Relaxed point defects in GaHgSbTe (Pmn21)

Each is one defect in a periodic cell, named by the atoms that it adds and removes. Nearby atoms may have rearranged, and its site needn't be the most stable one. Unless it was free, the lattice is the bulk crystal's, which may come from another functional.

One interstitial Sb atom (Ga12Hg12Sb13Te12, charge +3), loosely relaxed in r2SCAN:
49
Lattice="0 9.039 -6.368 0 9.039 6.368 13.2804 0 0" pbc="T T T"
Sb 11.102 9.96 -5.053
Sb 2.218 9.983 -5.017
Sb 6.609 9.963 -5.049
Ga 2.213 7.945 -3.321
Ga 6.593 7.922 -3.333
Ga 11.116 7.923 -3.339
Hg 2.213 11.967 -3.177
Hg 6.271 11.768 -2.998
Hg 11.436 11.767 -3.009
Sb 8.855 8.257 -1.98
Sb 0.006 8.098 -1.821
Sb 4.419 8.097 -1.82
Te 0.048 3.387 -1.468
Te 4.38 3.384 -1.467
Te 8.86 12.515 -1.499
Te 8.853 3.394 -1.425
Te 0.115 12.443 -1.288
Te 4.308 12.444 -1.286
Ga 8.856 1.033 -0.171
Ga 0.041 1.099 -0.166
Ga 4.392 1.096 -0.167
Hg 4.135 5.949 -0.178
Hg 0.254 5.952 -0.171
Hg 8.865 6.289 -0.195
Ga 8.854 10.185 -0.164
Ga 0.01 10.084 -0.06
Ga 4.414 10.083 -0.06
Hg 8.85 15.112 0.076
Hg 4.446 15.164 0.06
Hg 13.249 15.158 0.059
Sb 2.212 9.945 1.397
Sb 6.67 10.029 1.357
Sb 11.037 10.033 1.359
Te 6.609 5.684 1.65
Te 11.096 5.675 1.671
Te 2.21 14.688 1.732
Sb 8.842 3.796 1.826
Te 2.205 5.58 1.837
Te 6.647 14.662 1.76
Te 11.053 14.659 1.763
Ga 2.213 7.927 3.087
Ga 6.682 7.994 3.067
Ga 11.03 7.996 3.067
Hg 2.218 12.078 3.076
Hg 6.557 12.063 3.172
Hg 11.155 12.064 3.175
Sb 4.447 8.063 4.53
Sb 13.264 8.064 4.535
Sb 8.855 8.021 4.56

One interstitial Sb atom (Ga12Hg12Sb13Te12, charge -1), loosely relaxed in r2SCAN:
49
Lattice="0 9.039 -6.368 0 9.039 6.368 13.2804 0 0" pbc="T T T"
Sb 6.601 9.958 -5.175
Sb 11.101 9.985 -5.158
Sb 2.212 10.085 -5.115
Ga 2.214 8.02 -3.48
Ga 6.551 8.043 -3.355
Ga 11.147 8.056 -3.355
Hg 6.84 11.93 -3.332
Hg 10.88 11.966 -3.31
Hg 2.215 12.039 -3.172
Sb 8.838 13.474 -2.443
Sb 8.849 8.169 -1.973
Sb 0.074 8.201 -1.911
Sb 4.349 8.193 -1.905
Te 4.465 3.389 -1.533
Te 13.237 3.395 -1.533
Te 8.851 3.489 -1.47
Te 4.521 12.398 -1.531
Te 13.196 12.408 -1.521
Ga 0.02 1.079 -0.252
Ga 4.397 1.072 -0.261
Ga 8.856 1.135 -0.257
Hg 0.082 6.087 -0.225
Hg 4.344 6.081 -0.213
Ga 0.021 10.167 -0.134
Ga 4.403 10.163 -0.133
Hg 8.856 6.218 -0.048
Ga 8.852 9.885 -0.024
Te 8.857 12.427 0.041
Hg 4.45 14.938 -0.031
Hg 13.265 14.959 -0.02
Hg 8.852 15.613 0.333
Sb 6.582 9.815 1.39
Sb 11.123 9.824 1.391
Sb 2.212 10.018 1.37
Te 6.531 5.678 1.5
Te 11.181 5.682 1.498
Te 2.209 5.594 1.625
Te 2.217 14.675 1.737
Te 6.589 14.745 1.84
Te 11.117 14.759 1.841
Ga 2.21 7.873 2.962
Ga 6.538 7.806 3.062
Ga 11.165 7.81 3.059
Hg 6.727 11.914 3.118
Hg 10.975 11.927 3.117
Hg 2.21 12.051 3.185
Sb 0.063 7.975 4.545
Sb 4.357 7.966 4.543
Sb 8.852 8.094 4.457

One interstitial Sb atom (Ga12Hg12Sb13Te12, charge -3), relaxed in r2SCAN:
49
Lattice="0 9.039 -6.368 0 9.039 6.368 13.2804 0 0" pbc="T T T"
Sb 6.762 9.921 -5.092
Sb 11.226 10.165 -5.129
Sb 2.306 10.172 -4.876
Hg 6.96 12.064 -3.485
Ga 11.076 8.155 -3.44
Ga 2.343 8.041 -3.281
Ga 6.859 7.995 -3.266
Hg 11.306 12.163 -3.287
Hg 2.196 12.359 -3.177
Sb 0.039 8.197 -1.95
Sb 9.057 8.015 -1.771
Sb 4.565 8.085 -1.821
Te 9.005 12.741 -1.687
Te 9.021 3.387 -1.563
Te 4.538 3.385 -1.462
Te 0.145 3.4 -1.441
Te 4.345 12.353 -1.259
Te 0.051 12.492 -1.287
Ga 9.019 10.409 -0.571
Ga 0.226 1.036 -0.177
Ga 8.984 1.126 -0.208
Hg 13.104 6.111 -0.232
Ga 4.453 1.121 -0.068
Ga 0.106 10.111 -0.135
Hg 4.743 6.036 0.01
Ga 4.432 10.078 -0.042
Hg 4.431 14.993 0.043
Hg 0.092 15.312 -0.046
Hg 9.081 15.1 0.252
Sb 6.854 10.376 1.013
Hg 8.637 4.843 1.123
Sb 7.518 7.64 1.102
Sb 11.054 10.132 1.171
Sb 2.253 9.884 1.456
Te 2.067 5.757 1.569
Te 6.699 14.707 1.784
Te 2.218 14.752 1.82
Te 11.303 14.739 1.89
Te 11.524 5.889 2.066
Ga 9.923 7.949 2.201
Te 5.341 5.231 2.625
Hg 2.317 12.059 3.103
Ga 2.029 7.876 3.189
Hg 11.263 11.919 3.184
Hg 6.774 11.983 3.198
Ga 6.552 7.485 3.518
Sb 12.989 8.181 4.434
Sb 8.925 7.994 4.69
Sb 4.273 8.084 4.671

One interstitial Sb atom (Ga12Hg12Sb13Te12, charge +2, atomic moments summing to 0.6 μB), loosely relaxed in r2SCAN:
49
Lattice="0 9.039 -6.368 0 9.039 6.368 13.2804 0 0" pbc="T T T"
Sb 6.588 10.017 -5.052
Sb 2.213 10.005 -4.961
Sb 11.121 10.013 -5.044
Ga 6.575 7.965 -3.391
Ga 11.127 7.958 -3.388
Ga 2.212 7.93 -3.306
Hg 2.212 12.069 -3.196
Hg 6.48 11.776 -2.956
Hg 11.235 11.796 -2.971
Sb 8.85 8.407 -2.056
Sb 4.43 8.079 -1.827
Sb 13.274 8.076 -1.831
Te 8.874 3.202 -1.623
Te 0.073 3.379 -1.447
Te 4.373 3.39 -1.441
Te 8.858 12.44 -1.434
Te 0.088 12.398 -1.311
Te 4.339 12.4 -1.313
Hg 8.823 6.284 -0.492
Ga 8.86 1.002 -0.122
Ga 0.059 1.086 -0.139
Ga 4.364 1.096 -0.139
Hg 0.04 5.972 -0.117
Hg 4.388 5.987 -0.099
Ga 0.051 10.064 -0.085
Ga 4.376 10.068 -0.082
Ga 8.855 10.193 -0.075
Hg 8.843 15.005 0.026
Hg 4.464 15.081 0.027
Hg 13.242 15.072 0.031
Sb 8.827 4.293 1.338
Sb 2.214 9.927 1.429
Sb 6.625 9.991 1.352
Sb 11.085 9.979 1.35
Te 2.204 5.617 1.747
Te 2.214 14.691 1.727
Te 6.647 14.663 1.773
Te 11.05 14.66 1.767
Te 6.341 5.603 2.05
Te 11.333 5.594 2.014
Ga 2.211 7.893 3.105
Ga 6.649 8.032 3.114
Ga 11.052 8.014 3.113
Hg 6.479 12.035 3.138
Hg 11.262 12.038 3.115
Hg 2.231 12.093 3.069
Sb 8.851 7.997 4.588
Sb 4.424 8.062 4.58
Sb 13.279 8.052 4.578

One interstitial Sb atom (Ga12Hg12Sb13Te12, charge -2, atomic moments summing to 0.6 μB), loosely relaxed in r2SCAN:
49
Lattice="0 9.039 -6.368 0 9.039 6.368 13.2804 0 0" pbc="T T T"
Sb 11.248 10.114 -5.103
Sb 6.762 9.956 -5.018
Sb 2.272 10.084 -4.957
Ga 11.113 8.098 -3.425
Ga 2.351 8.022 -3.281
Ga 6.905 7.954 -3.299
Hg 2.154 12.267 -3.304
Hg 11.425 12.087 -3.248
Hg 6.655 11.731 -2.961
Sb 4.598 8.123 -1.853
Sb 0.068 8.197 -1.923
Sb 9.084 8.018 -1.766
Te 9.038 12.757 -1.784
Te 4.527 3.355 -1.466
Te 0.147 3.416 -1.41
Te 9.01 3.449 -1.425
Te 4.306 12.374 -1.347
Te 0.126 12.498 -1.295
Ga 9.124 10.446 -0.606
Ga 0.171 1.011 -0.248
Hg 13.162 6.159 -0.16
Ga 8.984 1.151 -0.134
Hg 4.622 6.047 -0.104
Ga 0.137 10.123 -0.114
Ga 4.47 10.111 -0.054
Hg 0.14 15.335 -0.063
Ga 4.481 1.117 -0.04
Hg 4.527 15.016 0.091
Hg 9.111 15.052 0.193
Sb 6.907 10.565 0.95
Sb 7.502 7.836 1.081
Hg 8.375 4.909 1.181
Sb 11.089 10.178 1.217
Sb 2.295 9.909 1.459
Te 2.092 5.752 1.634
Te 11.221 5.733 1.796
Te 2.245 14.743 1.793
Te 6.765 14.659 1.79
Te 11.33 14.717 1.848
Ga 9.927 8.015 2.245
Te 5.586 5.185 2.379
Hg 2.271 12.071 3.117
Ga 2.045 7.905 3.208
Hg 11.224 12.016 3.223
Hg 6.827 11.938 3.291
Ga 6.486 7.566 3.451
Sb 12.962 8.134 4.378
Sb 8.855 8.024 4.712
Sb 4.263 8.074 4.71

One interstitial Hg atom (Ga12Hg13Sb12Te12, charge +2), loosely relaxed in r2SCAN:
49
Lattice="0 9.039 -6.368 0 9.039 6.368 13.2804 0 0" pbc="T T T"
Sb 6.584 10.077 -4.978
Sb 11.122 10.082 -4.978
Sb 2.213 10.139 -4.919
Ga 2.213 8.02 -3.347
Ga 6.601 8.014 -3.334
Ga 11.105 8.018 -3.339
Hg 2.216 12.116 -3.061
Hg 6.561 11.949 -3.01
Hg 11.151 11.955 -3.011
Sb 8.853 8.317 -1.9
Sb 0.023 8.163 -1.847
Sb 4.4 8.16 -1.844
Te 8.854 3.109 -1.613
Te 0.027 3.431 -1.441
Te 4.401 3.434 -1.438
Te 8.855 12.397 -1.371
Te 0.029 12.463 -1.295
Te 4.4 12.462 -1.294
Hg 8.858 5.746 -1.155
Hg 0.185 6.034 -0.201
Hg 4.23 6.036 -0.193
Ga 0.056 1.18 -0.072
Ga 4.37 1.181 -0.073
Ga 0.047 10.127 -0.083
Ga 4.378 10.127 -0.082
Ga 8.853 1.001 0.017
Ga 8.854 10.148 0.045
Hg 8.851 15.026 -0.011
Hg 0.002 15.108 0.07
Hg 4.422 15.108 0.072
Sb 2.213 9.996 1.433
Sb 6.58 9.981 1.393
Sb 11.128 9.983 1.394
Hg 8.849 5.515 1.791
Te 2.204 5.668 1.819
Te 2.213 14.725 1.793
Te 6.656 14.725 1.782
Te 11.047 14.727 1.781
Te 6.198 5.65 1.964
Te 11.5 5.653 1.961
Ga 2.211 7.981 3.13
Hg 2.216 12.104 3.144
Hg 6.488 12.103 3.08
Hg 11.219 12.105 3.08
Ga 6.548 8.039 3.189
Ga 11.152 8.041 3.188
Sb 8.85 8.062 4.592
Sb 0.052 8.14 4.675
Sb 4.369 8.139 4.677

One interstitial Hg atom (Ga12Hg13Sb12Te12, charge +1, atomic moments summing to 0.5 μB), loosely relaxed in r2SCAN:
49
Lattice="0 9.039 -6.368 0 9.039 6.368 13.2804 0 0" pbc="T T T"
Sb 6.587 10.105 -5.002
Sb 11.117 10.109 -5
Sb 2.212 10.148 -4.903
Ga 6.581 8.026 -3.387
Ga 11.121 8.027 -3.391
Ga 2.211 8.008 -3.34
Hg 2.216 12.145 -3.06
Hg 6.579 11.927 -2.987
Hg 11.129 11.933 -2.987
Sb 8.852 8.333 -2.041
Sb 0.009 8.119 -1.851
Sb 4.411 8.117 -1.85
Te 8.858 3.147 -1.692
Te 0.025 3.456 -1.463
Te 4.407 3.46 -1.462
Te 0.031 12.436 -1.276
Te 4.398 12.435 -1.274
Te 8.855 12.4 -1.346
Hg 8.855 5.837 -1.009
Ga 0.062 1.215 -0.076
Ga 4.361 1.217 -0.078
Hg 0.056 6.043 -0.112
Hg 4.362 6.046 -0.105
Ga 0.045 10.087 -0.09
Ga 4.383 10.085 -0.089
Ga 8.852 1.078 -0.04
Ga 8.854 10.088 -0.043
Hg 8.85 15.036 -0.006
Hg 13.279 15.117 0.047
Hg 4.426 15.118 0.05
Sb 6.6 9.938 1.366
Sb 11.108 9.939 1.365
Sb 2.214 9.973 1.426
Hg 8.848 5.51 1.708
Te 2.207 5.679 1.786
Te 2.212 14.724 1.775
Te 6.644 14.716 1.768
Te 11.059 14.716 1.765
Te 6.136 5.636 2.158
Te 11.561 5.637 2.154
Ga 2.211 7.968 3.131
Hg 2.218 12.095 3.129
Hg 6.49 12.059 3.055
Hg 11.222 12.061 3.052
Ga 6.562 8.046 3.215
Ga 11.139 8.048 3.213
Sb 8.851 8.081 4.615
Sb 0.055 8.17 4.678
Sb 4.366 8.169 4.68

One interstitial Ga atom (Ga13Hg12Sb12Te12, charge +3), relaxed in r2SCAN:
49
Lattice="0 9.039 -6.368 0 9.039 6.368 13.2804 0 0" pbc="T T T"
Sb 11.066 9.95 -5.017
Sb 2.246 9.979 -5.001
Sb 6.605 9.977 -5.002
Ga 2.243 7.934 -3.327
Ga 6.609 7.934 -3.326
Ga 11.068 7.918 -3.164
Hg 2.292 11.995 -3.194
Hg 6.569 11.997 -3.199
Hg 11.068 12.049 -3.092
Sb 0.052 8.12 -1.822
Sb 4.426 8.085 -1.822
Sb 8.801 8.113 -1.824
Te 0.049 12.431 -1.487
Te 8.805 12.431 -1.485
Te 13.229 3.369 -1.354
Te 4.43 12.435 -1.41
Te 4.44 3.439 -1.304
Te 8.908 3.365 -1.35
Ga 4.426 1.039 -0.153
Ga 0.05 0.962 -0.123
Ga 8.801 0.96 -0.122
Ga 4.426 10.125 -0.13
Ga 0.029 10.168 -0.137
Ga 8.825 10.163 -0.144
Hg 4.419 6.139 0.04
Hg 4.42 15.037 -0.001
Hg 8.866 14.995 -0.023
Hg 13.266 14.993 -0.029
Hg 0.154 6.226 0.099
Hg 8.69 6.221 0.097
Ga 11.069 3.524 0.169
Sb 11.066 10.007 1.295
Sb 2.212 9.977 1.368
Sb 6.644 9.966 1.362
Te 2.194 14.679 1.737
Te 6.652 14.682 1.734
Te 2.26 5.605 1.795
Te 6.588 5.604 1.792
Te 11.063 5.709 1.751
Te 11.067 14.741 1.75
Hg 2.581 12.103 3.015
Hg 6.285 12.101 2.998
Hg 11.069 12.109 3.012
Ga 2.241 7.932 3.057
Ga 6.611 7.927 3.06
Ga 11.065 8.149 3.16
Sb 0.033 7.997 4.536
Sb 8.818 7.994 4.538
Sb 4.425 8.037 4.559

One interstitial Ga atom (Ga13Hg12Sb12Te12, charge +2, atomic moments summing to 0.6 μB), relaxed in r2SCAN:
49
Lattice="0 9.039 -6.368 0 9.039 6.368 13.2804 0 0" pbc="T T T"
Sb 2.239 9.991 -4.987
Sb 6.614 9.987 -4.988
Sb 11.066 9.999 -4.994
Ga 2.229 7.94 -3.312
Ga 6.623 7.937 -3.311
Ga 11.067 7.918 -3.223
Hg 2.259 12.013 -3.18
Hg 6.601 12.011 -3.183
Hg 11.066 11.99 -3.044
Sb 0.028 8.1 -1.813
Sb 4.426 8.07 -1.816
Sb 8.824 8.093 -1.814
Te 0.056 3.375 -1.472
Te 8.802 3.372 -1.47
Te 0.049 12.432 -1.434
Te 4.43 12.431 -1.415
Te 8.807 12.431 -1.432
Te 4.437 3.425 -1.33
Ga 0.05 1.029 -0.124
Ga 8.803 1.027 -0.124
Ga 4.427 1.058 -0.134
Ga 0.022 10.147 -0.122
Ga 4.428 10.118 -0.139
Ga 8.835 10.142 -0.126
Hg 4.42 6.104 0.042
Hg 4.419 15.045 -0.013
Hg 8.853 15.029 -0.019
Hg 13.278 15.028 -0.024
Ga 11.07 3.537 0.063
Hg 0.106 6.148 0.071
Hg 8.738 6.143 0.072
Sb 11.068 10.006 1.319
Sb 2.221 9.97 1.359
Sb 6.637 9.96 1.357
Te 2.207 14.689 1.739
Te 6.638 14.689 1.734
Te 11.066 14.717 1.734
Te 2.244 5.618 1.796
Te 6.6 5.617 1.795
Te 11.064 5.684 1.805
Hg 2.481 12.088 3.042
Hg 6.384 12.088 3.028
Hg 11.07 12.104 3.044
Ga 2.227 7.942 3.069
Ga 6.624 7.937 3.073
Ga 11.066 8.084 3.121
Sb 0.016 8.038 4.551
Sb 8.835 8.036 4.552
Sb 4.424 8.054 4.561

Te in place of one Hg atom (Ga12Hg11Sb12Te13, charge +2), relaxed in r2SCAN:
48
Lattice="0 9.039 -6.368 0 9.039 6.368 13.2804 0 0" pbc="T T T"
Sb 2.251 10.031 -5.025
Sb 6.643 10.036 -5.008
Sb 11.035 10.037 -5.026
Ga 6.64 7.982 -3.324
Hg 2.384 12.089 -3.256
Hg 10.892 12.104 -3.267
Ga 2.225 8.083 -3.247
Ga 11.055 8.09 -3.245
Hg 6.648 12.074 -3.202
Sb -0.001 8.045 -1.795
Sb 4.446 8.073 -1.796
Sb 8.833 8.075 -1.795
Te 13.279 12.2 -1.674
Te 8.858 3.42 -1.455
Te 0.004 3.406 -1.427
Te 4.429 3.421 -1.449
Te 4.454 12.419 -1.399
Te 8.833 12.424 -1.395
Ga 4.455 1.11 -0.155
Ga 8.83 1.111 -0.155
Ga 0.003 1.14 -0.063
Ga 0.001 10.07 -0.091
Ga 4.436 10.111 -0.093
Ga 8.842 10.113 -0.092
Hg 4.533 15.041 -0.101
Hg 8.743 15.048 -0.1
Hg 0.004 6.005 0.026
Hg 4.446 6.016 -0.01
Hg 8.828 6.012 -0.018
Te 13.278 14.803 0.09
Sb 2.204 9.983 1.392
Sb 6.639 10.016 1.388
Sb 11.078 9.984 1.391
Te 2.231 5.643 1.739
Te 6.64 5.633 1.747
Te 11.047 5.649 1.732
Te 6.64 14.685 1.769
Te 2.345 14.764 1.853
Te 10.935 14.774 1.854
Ga 6.639 7.943 3.022
Ga 2.254 7.912 3.078
Ga 11.024 7.916 3.076
Hg 2.208 11.984 3.226
Hg 11.085 11.99 3.22
Hg 6.641 12.061 3.185
Sb 4.454 8.092 4.543
Sb 8.825 8.095 4.542
Sb 13.278 8.113 4.567

Te in place of one Hg atom (Ga12Hg11Sb12Te13, charge +3, atomic moments summing to 0.6 μB), relaxed in r2SCAN:
48
Lattice="0 9.039 -6.368 0 9.039 6.368 13.2804 0 0" pbc="T T T"
Sb 2.259 10.066 -5.009
Sb 6.645 10.051 -5.009
Sb 11.027 10.062 -5.007
Ga 6.639 7.992 -3.334
Ga 2.221 8.081 -3.275
Ga 11.059 8.087 -3.26
Hg 2.391 12.124 -3.228
Hg 6.65 12.071 -3.193
Hg 10.888 12.132 -3.239
Sb 0.003 8.041 -1.809
Sb 4.443 8.049 -1.813
Sb 8.832 8.05 -1.809
Te -0.001 12.186 -1.614
Te 4.437 3.437 -1.465
Te 8.851 3.435 -1.469
Te 0.002 3.415 -1.447
Te 4.463 12.407 -1.382
Te 8.829 12.414 -1.379
Ga 4.457 1.137 -0.152
Ga 8.83 1.136 -0.153
Ga 4.435 10.082 -0.105
Ga 8.842 10.086 -0.107
Hg 4.582 15.035 -0.129
Hg 8.701 15.041 -0.115
Ga 0.002 1.188 -0.013
Hg 0.003 6.003 0.03
Hg 4.462 6.014 -0.003
Hg 8.812 6.01 -0.006
Ga 0 10.029 -0.04
Te 13.269 14.849 0.053
Sb 2.217 9.962 1.403
Sb 6.64 9.991 1.372
Sb 11.062 9.961 1.4
Te 2.23 5.644 1.737
Te 11.05 5.647 1.732
Te 6.639 5.626 1.761
Te 6.636 14.678 1.796
Te 2.287 14.763 1.758
Te 10.979 14.77 1.781
Ga 6.642 7.939 3.026
Ga 2.274 7.894 3.091
Ga 11.007 7.896 3.091
Hg 2.219 11.964 3.231
Hg 6.644 12.028 3.171
Hg 11.072 11.966 3.225
Sb 4.464 8.109 4.555
Sb 8.818 8.107 4.558
Sb 0 8.17 4.567

Te in place of one Hg atom (Ga12Hg11Sb12Te13, charge +1, atomic moments summing to 0.6 μB), loosely relaxed in r2SCAN:
48
Lattice="0 9.039 -6.368 0 9.039 6.368 13.2804 0 0" pbc="T T T"
Sb 2.218 9.997 -5.03
Sb 6.643 10.014 -5.01
Sb 11.065 10.004 -5.027
Ga 2.246 8.035 -3.253
Ga 6.641 7.963 -3.323
Ga 11.035 8.04 -3.251
Hg 2.234 12.026 -3.218
Hg 11.053 12.037 -3.219
Hg 6.646 12.073 -3.221
Sb 0 8.04 -1.814
Sb 4.455 8.097 -1.785
Sb 8.824 8.095 -1.783
Te 0.005 12.326 -1.521
Te 4.43 12.419 -1.455
Te 8.858 12.419 -1.453
Te 0.005 3.423 -1.438
Te 4.417 3.398 -1.426
Te 8.872 3.4 -1.433
Ga 0 1.12 -0.143
Ga 4.438 1.083 -0.134
Ga 8.847 1.087 -0.136
Ga 0.001 10.092 -0.146
Ga 4.451 10.146 -0.099
Ga 8.827 10.146 -0.098
Hg 4.5 15.029 -0.123
Hg 8.768 15.031 -0.13
Hg 0 6.019 0.023
Hg 4.424 6.024 -0.014
Hg 8.85 6.019 -0.016
Te 0.002 15.135 0.304
Sb 11.073 9.984 1.349
Sb 2.208 9.978 1.352
Sb 6.639 10.041 1.403
Te 2.223 5.618 1.742
Te 6.638 5.647 1.737
Te 11.054 5.624 1.74
Te 6.641 14.686 1.732
Te 2.417 14.704 1.915
Te 10.868 14.716 1.902
Ga 2.238 7.919 3.029
Ga 11.037 7.926 3.026
Ga 6.638 7.954 3.033
Hg 2.208 11.937 3.224
Hg 11.087 11.946 3.22
Hg 6.642 12.086 3.207
Sb 4.43 8.089 4.526
Sb 8.845 8.093 4.524
Sb 13.276 8.14 4.487

Te in place of one Ga atom (Ga11Hg12Sb12Te13, charge +1), relaxed in r2SCAN:
48
Lattice="0 9.039 -6.368 0 9.039 6.368 13.2804 0 0" pbc="T T T"
Sb 6.64 9.996 -4.968
Sb 2.383 9.931 -4.84
Sb 10.897 9.934 -4.841
Ga 6.64 7.925 -3.298
Ga 2.225 7.834 -3.219
Ga 11.052 7.835 -3.22
Hg 2.205 12.125 -3.203
Hg 11.07 12.126 -3.205
Hg 6.639 12.021 -3.143
Te 0.001 3.951 -1.835
Sb 4.443 8.04 -1.778
Sb 8.836 8.04 -1.777
Sb 13.278 8.108 -1.79
Te 4.423 3.393 -1.426
Te 8.859 3.389 -1.429
Te 4.411 12.421 -1.433
Te 8.867 12.417 -1.432
Te 13.277 12.442 -1.449
Ga 4.477 1.084 -0.163
Ga 8.802 1.082 -0.164
Te 0 1.171 -0.163
Ga 4.415 10.115 -0.125
Ga 8.864 10.113 -0.123
Ga 13.279 10.163 -0.124
Hg 4.497 15.062 -0.075
Hg 8.77 15.06 -0.077
Hg 4.471 5.99 0.026
Hg 8.807 5.982 0.019
Hg 13.277 6.137 0.079
Hg 13.277 14.91 0.177
Sb 6.639 10.035 1.344
Sb 2.207 10.01 1.372
Sb 11.073 10.011 1.373
Te 2.327 14.676 1.709
Te 10.943 14.679 1.707
Te 6.641 5.622 1.806
Te 2.214 5.666 1.764
Te 11.06 5.668 1.763
Te 6.636 14.664 1.757
Ga 6.639 7.981 2.997
Ga 2.24 7.973 3.069
Ga 11.037 7.974 3.07
Hg 6.639 12.047 3.186
Hg 2.244 12.051 3.16
Hg 11.04 12.058 3.156
Sb 13.279 7.792 4.55
Sb 4.459 8.081 4.527
Sb 8.817 8.079 4.526

Te in place of one Ga atom (Ga11Hg12Sb12Te13, charge +2, atomic moments summing to 0.6 μB), relaxed in r2SCAN:
48
Lattice="0 9.039 -6.368 0 9.039 6.368 13.2804 0 0" pbc="T T T"
Sb 6.639 10.011 -4.962
Sb 2.408 9.966 -4.846
Sb 10.87 9.967 -4.849
Ga 6.638 7.934 -3.306
Ga 2.22 7.847 -3.228
Ga 11.057 7.848 -3.229
Hg 6.641 12.047 -3.152
Hg 2.204 12.158 -3.198
Hg 11.073 12.156 -3.197
Sb 4.442 8.063 -1.788
Sb 8.834 8.061 -1.788
Sb 13.278 8.099 -1.798
Te 0.003 3.777 -1.693
Te -0.001 12.425 -1.451
Te 4.431 3.412 -1.426
Te 8.851 3.411 -1.429
Te 4.415 12.422 -1.44
Te 8.864 12.422 -1.438
Ga 4.493 1.09 -0.196
Ga 8.783 1.091 -0.197
Te 0 1.087 -0.127
Ga -0.001 10.147 -0.108
Ga 4.423 10.126 -0.12
Ga 8.855 10.125 -0.119
Hg 4.502 15.032 -0.057
Hg 8.764 15.034 -0.058
Hg 4.473 6.01 0.008
Hg 8.807 6.006 0.007
Hg 13.278 6.123 0.073
Hg 13.277 14.903 0.148
Sb 2.211 10.015 1.372
Sb 6.639 10.031 1.355
Sb 11.069 10.016 1.372
Te 2.296 14.674 1.725
Te 10.976 14.678 1.72
Te 6.64 5.626 1.777
Te 2.22 5.675 1.753
Te 11.058 5.676 1.757
Te 6.635 14.666 1.766
Ga 6.637 7.967 3.002
Ga 2.265 7.979 3.063
Ga 11.009 7.982 3.063
Hg 2.286 12.065 3.145
Hg 11.001 12.072 3.141
Hg 6.64 12.05 3.179
Sb 13.277 7.783 4.521
Sb 4.462 8.055 4.544
Sb 8.812 8.055 4.543

Sb in place of one Te atom (Ga12Hg12Sb13Te11, charge -1), relaxed in r2SCAN:
48
Lattice="0 9.039 -6.368 0 9.039 6.368 13.2804 0 0" pbc="T T T"
Sb 2.228 10.043 -4.993
Sb 6.64 10.015 -5.007
Sb 11.055 10.044 -4.994
Ga 2.204 7.985 -3.311
Ga 6.639 7.97 -3.306
Ga 11.078 7.987 -3.31
Hg 6.645 12.057 -3.188
Hg 2.074 12.047 -3.117
Hg 11.211 12.061 -3.131
Sb 0.001 8.092 -1.79
Sb 4.422 8.087 -1.81
Sb 8.857 8.088 -1.813
Te 4.425 12.417 -1.455
Te 8.863 12.418 -1.455
Te 0.003 3.381 -1.432
Te 4.426 3.381 -1.432
Te 8.86 3.381 -1.43
Sb -0.001 12.447 -1.411
Ga 0.001 1.067 -0.118
Ga 4.422 1.061 -0.134
Ga 8.859 1.061 -0.133
Ga 4.42 10.137 -0.107
Ga 8.862 10.137 -0.108
Ga 13.279 10.177 -0.12
Hg 13.278 14.888 -0.111
Hg 0.005 6.004 -0.027
Hg 4.407 6.021 -0.021
Hg 8.865 6.023 -0.024
Hg 4.41 15.012 -0.01
Hg 8.865 15.011 -0.007
Sb 2.206 10.001 1.388
Sb 6.642 10.009 1.379
Sb 11.075 9.998 1.391
Te 2.216 5.645 1.749
Te 6.638 5.643 1.733
Te 11.064 5.648 1.74
Te 2.193 14.715 1.759
Te 6.637 14.694 1.759
Te 11.084 14.716 1.761
Ga 2.203 7.949 3.07
Ga 6.64 7.944 3.06
Ga 11.076 7.946 3.073
Hg 2.213 12.084 3.154
Hg 6.644 12.069 3.176
Hg 11.073 12.085 3.154
Sb 0 8.04 4.588
Sb 4.426 8.039 4.558
Sb 8.851 8.037 4.56

Sb in place of one Hg atom (Ga12Hg11Sb13Te12, charge +3), loosely relaxed in r2SCAN:
48
Lattice="0 9.039 -6.368 0 9.039 6.368 13.2804 0 0" pbc="T T T"
Sb 2.248 10.074 -4.99
Sb 6.643 10.054 -5.003
Sb 11.038 10.068 -4.99
Ga 6.639 7.987 -3.347
Ga 2.214 8.056 -3.294
Ga 11.067 8.054 -3.289
Hg 2.387 12.148 -3.225
Hg 6.645 12.071 -3.18
Hg 10.884 12.154 -3.241
Sb 4.444 8.031 -1.827
Sb 8.833 8.031 -1.828
Sb 0.002 8.098 -1.817
Te 4.447 3.429 -1.466
Te 8.842 3.428 -1.465
Te 13.276 12.394 -1.477
Te 0.003 3.402 -1.444
Te 4.454 12.404 -1.374
Te 8.831 12.406 -1.372
Ga 4.45 1.141 -0.137
Ga 8.836 1.138 -0.138
Ga 4.431 10.064 -0.12
Ga 8.848 10.064 -0.121
Hg 4.587 15.03 -0.11
Hg 8.694 15.034 -0.105
Ga 0.002 1.163 -0.014
Hg 0.002 6.036 0
Hg 4.468 6.005 -0.002
Hg 8.804 6.006 -0.005
Ga 0.001 10.075 -0.014
Sb 0 14.814 0.004
Sb 2.228 9.971 1.409
Sb 6.641 9.975 1.357
Sb 11.052 9.971 1.407
Te 2.22 5.649 1.727
Te 11.057 5.653 1.722
Te 2.225 14.729 1.699
Te 11.054 14.729 1.702
Te 6.639 5.628 1.771
Te 6.639 14.667 1.8
Ga 6.64 7.944 3.039
Ga 2.279 7.893 3.088
Ga 11.003 7.895 3.088
Hg 2.227 11.966 3.242
Hg 6.646 12.002 3.161
Hg 11.062 11.971 3.235
Sb 0.001 8.116 4.575
Sb 4.461 8.105 4.572
Sb 8.819 8.104 4.571
